Relaxed surfaces of CaTeF6 (Fm-3m)

Miller indices refer to the conventional cell with roughly a = 8.7 Å. A slab's termination, or an adsorbate's site, needn't be the most stable one. Unless it was free, the lattice is the bulk crystal's, which may come from another functional.

A (100) slab (3 Ca, 18 F and 3 Te atoms), relaxed in r2SCAN:
24
Lattice="6.1228 0 0 0 6.1228 0 0 0 27.8317" pbc="T T F"
F 0 0 7.564
F 1.478 1.478 9.294
F 4.645 1.478 9.294
F 1.478 4.645 9.294
F 4.645 4.645 9.294
Te 0 0 9.458
Ca 3.061 3.061 9.615
F 0 0 11.721
F 3.061 3.061 11.804
Ca 0 0 13.916
F 1.607 1.607 13.916
F 4.516 1.607 13.916
Te 3.061 3.061 13.916
F 1.607 4.516 13.916
F 4.516 4.516 13.916
F 3.061 3.061 16.028
F 0 0 16.111
Ca 3.061 3.061 18.217
Te 0 0 18.374
F 1.478 1.478 18.538
F 4.645 1.478 18.538
F 1.478 4.645 18.538
F 4.645 4.645 18.538
F 0 0 20.268

A (331) slab (6 Ca, 36 F and 6 Te atoms), relaxed in r2SCAN with the first 19 atoms held:
48
Lattice="6.1228 0 0 3.0614 13.3443 0 0 0 26.939" pbc="T T F"
F 6.123 2.193 11.402
F 4.53 8.793 11.483
F 7.716 8.793 11.483
Ca 0 0 11.919
F 1.468 4.551 12.355
F 4.655 4.551 12.355
F 3.061 11.151 12.436
Te 3.061 9.13 12.912
F 3.061 7.109 13.388
F 1.593 0.365 13.469
F 4.53 0.365 13.469
Ca 3.061 4.916 13.905
F 4.53 9.467 14.341
F 7.716 9.467 14.341
F 3.061 2.723 14.422
Te 3.061 0.702 14.899
F 6.123 12.026 15.375
F 1.468 5.282 15.456
F 4.655 5.282 15.456
F 8.084 12.629 8.515
F 4.564 7.748 8.642
F 7.606 7.662 8.605
Ca 3.059 6.306 8.874
Te 6.272 12.774 9.143
F 3.499 1.298 9.448
F 6.256 10.767 9.451
F 1.553 4.818 9.601
F 4.607 4.857 9.57
Ca 6.125 8.527 9.895
F 4.717 12.875 10.44
F 7.178 12.648 10.821
Te 6.125 4.38 10.96
F 6.133 6.327 11.113
F 1.358 1.072 15.938
Ca 6.113 9.842 15.907
F 3.893 1.627 16.718
F 8.387 12.802 16.834
Te 6.096 5.822 16.899
F 6.151 3.811 17.011
F 5.724 8.207 17.152
F 8.097 10.162 17.254
F 4.24 11.343 17.268
Ca 5.955 1.661 17.379
F 4.718 5.547 18.176
F 7.358 5.62 18.322
Te 2.738 11.591 18.382
F 0.602 0.025 18.85
F 3.831 10.548 19.545

A (210) slab (6 Ca, 36 F and 6 Te atoms), relaxed in r2SCAN with the first 18 atoms held:
48
Lattice="8.6589 0 0 -4.3295 9.681 0 0 0 28.4153" pbc="T T F"
F 4.329 7.666 12.232
F 0 7.824 12.311
Ca 0 0 13.24
F 2.253 0 13.24
Te 4.329 0 13.24
F 6.406 0 13.24
F 4.329 4.88 13.161
F 0 4.801 13.319
F 4.329 1.857 14.168
F 0 2.015 14.247
F 0 8.752 15.097
Te 0 3.872 15.176
F 2.076 3.872 15.176
Ca 4.329 3.872 15.176
F 6.583 3.872 15.176
F 4.329 8.673 15.255
F 0 5.73 16.104
F 4.329 5.888 16.183
F 0 2.594 7.544
F 0 0.273 8.612
F 2.107 1.852 9.172
F 6.552 1.852 9.172
Te 0 1.994 9.341
Ca 4.329 2.102 9.471
F 4.329 7.084 9.688
F 4.329 4.173 9.767
F 0 4.35 9.84
F 0 0.849 11.217
Te 4.329 5.972 11.218
F -2.265 6.189 11.25
F 2.265 6.189 11.25
F 4.329 0.967 11.34
Ca 0 5.824 11.33
F 0 2.905 17.075
Ca 0 7.729 17.085
F 4.329 3.024 17.198
F -2.265 7.365 17.166
F 2.265 7.365 17.166
Te 4.329 7.581 17.197
F 0 9.203 18.575
F 4.329 9.38 18.649
F 4.329 6.469 18.727
Ca 0 1.77 18.944
Te 4.329 1.878 19.074
F 2.222 2.021 19.243
F 6.437 2.021 19.243
F 4.329 3.599 19.803
F 4.329 1.278 20.871
